Relaxed structures from a DFT study of interstitial Cl in amorphous In-Ga-Zn oxide (In:Ga:Zn = 2:3:1)

They can include metastable forms and reference structures, such as a clean host or a free molecule. Learned potentials proposed many of the starting structures, and made any amorphous part.

A periodic cell (ClGa36In24O102Zn12, charge -1), relaxed in r2SCAN:
175
Lattice="13.1329 0 0 0 13.1329 0 0 0 13.1329" pbc="T T T"
O 3.931 2.03 0.268
O 9.616 3.766 0.293
Ga 5.044 9.338 0.341
Ga 9.997 1.901 0.45
O 12.539 9.112 0.525
Ga 3.975 12.341 0.519
O 0.465 0.039 0.616
In 7.47 3.696 0.553
In 7.524 7.185 0.575
O 10.276 11.605 0.58
Ga 7.134 0.039 0.827
Ga 12.83 1.65 0.872
O 11.84 5.317 0.877
O 3.65 5.172 0.987
In 8.342 10.36 0.967
O 8.237 1.53 1.204
Zn 2.723 6.85 1.157
In 12.605 7.25 1.19
O 4.841 10.965 1.321
O 6.563 8.919 1.361
O 2.022 10.661 1.376
O 0.843 2.974 1.463
O 9.326 6.711 1.58
O 11.187 1.033 1.69
Ga 10.051 4.978 1.732
O 3.824 8.418 1.655
O 5.852 3.234 1.887
O 3.324 0.081 2.005
Ga 4.426 1.67 2.007
O 7.501 11.857 2.083
Ga 11.05 12.274 2.11
O 1.034 6.271 2.216
O 6.176 6.367 2.161
O 5.949 0.672 2.435
Zn 13.064 4.488 2.45
In 1.32 12.399 2.404
O 8.36 4.271 2.536
Ga 2.91 9.723 2.666
O 9.37 9.841 2.723
O 12.526 11.308 2.737
In 4.598 4.728 2.799
Zn 5.424 8.043 2.896
Zn 9.87 8.039 2.997
In 7.274 2.252 3.185
O 3.537 2.794 3.19
O 11.878 8.042 3.212
In 5.65 11.727 3.174
O 11.145 4.854 3.287
O 1.447 8.85 3.502
O 9.895 12.438 3.576
O 0.858 0.868 3.691
In 7.57 5.882 3.687
Ga 12.823 9.706 3.749
Ga 1.822 2.399 3.756
O 3.4 6.324 3.846
Ga 1.689 7.012 3.802
O 4.184 10.228 3.861
O 0.968 3.957 4.033
Ga 8.833 10.908 4.117
O 8.911 2.125 4.355
O 5.821 4.942 4.449
O 8.841 7.317 4.445
O 1.895 11.687 4.415
Zn 11.861 6.526 4.473
O 7.001 10.676 4.518
Ga 10.144 0.83 4.57
O 11.494 2.149 4.832
O 5.756 7.891 4.804
In 10.186 3.824 4.929
O 4.742 12.615 4.893
O 6.136 2.399 5.002
O 0.589 6.461 5.134
Ga 1.4 0.059 5.445
Ga 3.476 11.326 5.362
O 8.312 4.754 5.494
O 12.602 10.098 5.485
In 4.527 1.354 5.617
O 2.447 1.718 5.596
In 4.597 6.245 5.609
Ga 6.011 9.528 5.602
Ga 1.036 4.759 5.671
O 9.673 10.585 5.733
O 11.077 5.608 5.94
Ga 6.726 3.857 6.007
Zn 9.295 6.431 6.109
O 10.438 0.202 6.277
O 4.39 10.072 6.438
In 11.521 11.563 6.356
O 13.081 0.255 6.543
O 2.67 4.513 6.523
Ga 11.642 1.728 6.638
Zn 8.874 9.28 6.736
O 0.105 3.588 6.823
O 2.575 12.268 6.879
O 5.658 5.042 6.971
O 10.396 3.336 7.142
O 3.467 7.185 7.056
O 6.992 9.36 7.168
Zn 1.891 2.733 7.268
O 7.412 2.65 7.443
O 9.422 7.694 7.508
Ga 3.623 8.905 7.593
O 4.724 1.329 7.694
In 11.92 4.874 7.812
O 0.505 6.27 7.989
O 1.864 9.252 8.021
Zn 1.447 11.121 8.039
Ga 8.919 3.403 8.218
In 2.585 5.682 8.298
O 12.622 11.488 8.323
O 11.826 1.55 8.418
O 8.272 5.097 8.542
Ga 13.069 0.22 8.605
O 1.495 1.411 8.727
Ga 6.184 1.918 8.655
Ga 0.757 7.955 8.692
In 3.427 0.235 8.928
In 6.22 5.508 8.881
Ga 6.584 8.988 8.915
Ga 8.997 6.727 9.005
O 4.729 8.927 9.088
O 10.81 5.893 9.18
O 2.395 3.804 9.321
O 7.155 7.308 9.402
Cl 9.628 12.617 9.36
O 5.791 3.546 9.477
O 12.45 8.677 9.544
O 4.291 5.884 9.643
O 4.737 11.887 9.765
O 2.058 11.984 9.755
O 9.259 2.743 9.913
O 6.875 0.749 9.952
O 1.91 7.068 10.02
Zn 12.133 10.656 10.045
Ga 1.06 2.714 10.117
Ga 4.078 3.647 10.118
O 7.541 10.087 10.068
O 12.495 3.526 10.164
Ga 11.424 7.298 10.189
O 4.127 1.728 10.44
In 11.124 1.767 10.385
O 9.665 7.758 10.439
O 12.608 0.276 10.468
In 3.883 7.82 10.649
Ga 3.492 10.992 10.823
Ga 8.08 1.741 10.926
Ga 8.95 9.329 11.023
In 6.411 11.748 10.969
O 2.598 9.428 11.16
O 10.443 10.427 11.175
Ga 1.078 6.485 11.547
O 12.345 6.509 11.553
O 1.484 1.972 11.725
O 0.016 10.986 11.733
Zn 9.65 12.215 11.713
In 1.05 12.934 11.71
O 4.113 4.185 11.848
O 5.095 10.177 11.826
O 9.569 1.078 11.915
Ga 5.097 1.694 11.998
O 6.814 2.47 12.081
In 12.193 4.392 12.129
O 1.164 4.76 12.111
O 2.907 12.104 12.228
O 4.763 7.381 12.455
O 7.844 11.951 12.492
O 11.751 2.392 12.65
O 6.796 5.455 12.733
Ga 4.939 5.551 12.747
O 8.516 8.823 12.724
O 5.555 0.024 12.789
In 1.286 9.688 12.786
Zn 11.546 10.455 12.844
O 1.502 7.548 12.968
In 2.412 3.406 13.085

A periodic cell (ClGa36In24O102Zn12, charge -1), relaxed in HSE06:
175
Lattice="13.1329 0 0 0 13.1329 0 0 0 13.1329" pbc="T T T"
O 3.96 2.069 0.272
O 9.608 3.757 0.308
Ga 5.037 9.344 0.346
Ga 9.987 1.897 0.451
O 12.532 9.076 0.48
Ga 3.98 12.348 0.51
O 0.465 0.048 0.616
In 7.476 3.702 0.566
In 7.534 7.189 0.589
O 10.271 11.584 0.592
Ga 7.13 0.041 0.827
Ga 12.818 1.65 0.862
O 11.842 5.336 0.866
O 3.672 5.184 1
In 8.343 10.364 0.973
Zn 2.725 6.85 1.146
O 8.228 1.524 1.205
In 12.611 7.249 1.208
O 6.56 8.921 1.344
O 4.817 10.968 1.332
O 0.816 2.996 1.403
O 1.998 10.651 1.372
O 9.339 6.71 1.559
O 11.18 1.02 1.676
Ga 10.061 4.981 1.723
O 3.823 8.423 1.654
O 5.874 3.243 1.907
O 3.311 0.098 1.975
Ga 4.423 1.67 2.006
O 7.476 11.851 2.066
Ga 11.041 12.271 2.115
O 1.038 6.282 2.225
O 6.194 6.382 2.173
O 5.94 0.673 2.448
Zn 13.087 4.475 2.447
In 1.32 12.406 2.394
O 8.377 4.27 2.537
Ga 2.909 9.73 2.655
O 9.34 9.84 2.737
O 12.523 11.308 2.726
In 4.6 4.727 2.805
Zn 5.436 8.052 2.895
Zn 9.867 8.04 2.982
In 7.256 2.241 3.195
O 3.537 2.808 3.165
O 11.88 8.052 3.204
In 5.651 11.723 3.173
O 11.154 4.837 3.275
O 1.453 8.852 3.507
O 9.889 12.435 3.583
O 0.891 0.87 3.696
In 7.575 5.853 3.675
Ga 12.834 9.716 3.748
Ga 1.869 2.384 3.815
Ga 1.701 7.018 3.808
O 3.405 6.322 3.865
O 4.185 10.229 3.851
O 0.989 3.933 4.033
Ga 8.84 10.904 4.14
O 8.889 2.114 4.351
O 5.82 4.952 4.444
Zn 11.873 6.507 4.442
O 8.836 7.286 4.407
O 1.896 11.682 4.383
O 7.004 10.697 4.532
Ga 10.12 0.824 4.584
O 11.461 2.145 4.837
O 5.76 7.922 4.811
In 10.172 3.819 4.916
O 4.741 12.597 4.89
O 6.11 2.406 5.014
O 0.592 6.442 5.12
Ga 3.466 11.313 5.345
Ga 1.406 0.04 5.444
O 8.311 4.74 5.489
O 12.593 10.123 5.473
O 2.483 1.699 5.606
In 4.631 6.281 5.599
Ga 6.01 9.553 5.615
In 4.559 1.305 5.666
Ga 1.047 4.748 5.661
O 9.679 10.591 5.755
O 11.059 5.61 5.909
Ga 6.724 3.858 6.009
Zn 9.287 6.446 6.081
O 10.443 0.195 6.279
O 4.372 10.056 6.428
In 11.527 11.57 6.366
O 13.086 0.268 6.538
O 2.652 4.489 6.545
Ga 11.632 1.731 6.639
O 0.091 3.599 6.811
Zn 8.857 9.322 6.789
O 2.559 12.247 6.839
O 5.681 5.074 6.955
O 3.473 7.173 7.05
O 10.393 3.345 7.136
O 6.974 9.404 7.191
Zn 1.874 2.725 7.27
O 7.407 2.659 7.452
O 9.38 7.695 7.493
Ga 3.617 8.891 7.59
O 4.739 1.289 7.726
In 11.91 4.908 7.752
O 0.511 6.274 7.98
O 1.863 9.242 8.022
Zn 1.464 11.121 8.037
Ga 8.922 3.407 8.221
In 2.578 5.675 8.288
O 12.632 11.499 8.322
O 11.823 1.549 8.416
Ga 13.07 0.229 8.602
O 8.264 5.088 8.576
O 1.505 1.408 8.731
Ga 6.191 1.923 8.67
Ga 0.756 7.952 8.692
In 6.212 5.507 8.871
Ga 6.569 8.986 8.928
In 3.442 0.257 8.997
Ga 8.986 6.726 8.992
O 10.812 5.908 9.128
O 4.715 8.916 9.092
O 2.389 3.809 9.336
O 7.14 7.303 9.38
Cl 9.621 12.611 9.362
O 5.769 3.555 9.458
O 12.444 8.661 9.539
O 4.28 5.883 9.623
O 2.081 11.984 9.747
O 4.747 11.895 9.796
O 9.271 2.729 9.904
O 6.882 0.765 9.965
O 1.902 7.068 10.019
Zn 12.135 10.643 10.042
Ga 1.065 2.706 10.125
Ga 4.071 3.672 10.126
O 7.534 10.069 10.088
O 12.503 3.498 10.203
Ga 11.418 7.278 10.177
In 11.136 1.773 10.385
O 9.661 7.746 10.428
O 12.624 0.29 10.466
O 4.14 1.749 10.458
In 3.862 7.807 10.642
Ga 3.496 10.992 10.839
Ga 8.094 1.747 10.931
Ga 8.953 9.313 11.033
In 6.416 11.733 10.979
O 2.61 9.428 11.181
O 10.437 10.421 11.171
Ga 1.07 6.478 11.543
O 12.346 6.469 11.515
O 1.504 1.958 11.722
O 0.02 10.984 11.732
Zn 9.641 12.211 11.711
In 1.043 12.929 11.72
O 4.108 4.212 11.849
O 5.094 10.201 11.848
O 9.575 1.077 11.914
Ga 5.119 1.711 12.007
O 6.83 2.489 12.083
In 12.227 4.375 12.149
O 1.18 4.76 12.113
O 2.905 12.118 12.225
O 4.747 7.382 12.436
O 7.837 11.953 12.491
O 11.737 2.395 12.653
O 8.52 8.828 12.736
O 5.557 0.041 12.803
O 6.797 5.465 12.765
Ga 4.944 5.563 12.757
In 1.276 9.675 12.783
Zn 11.542 10.446 12.84
O 1.496 7.54 12.96
In 2.415 3.397 13.074
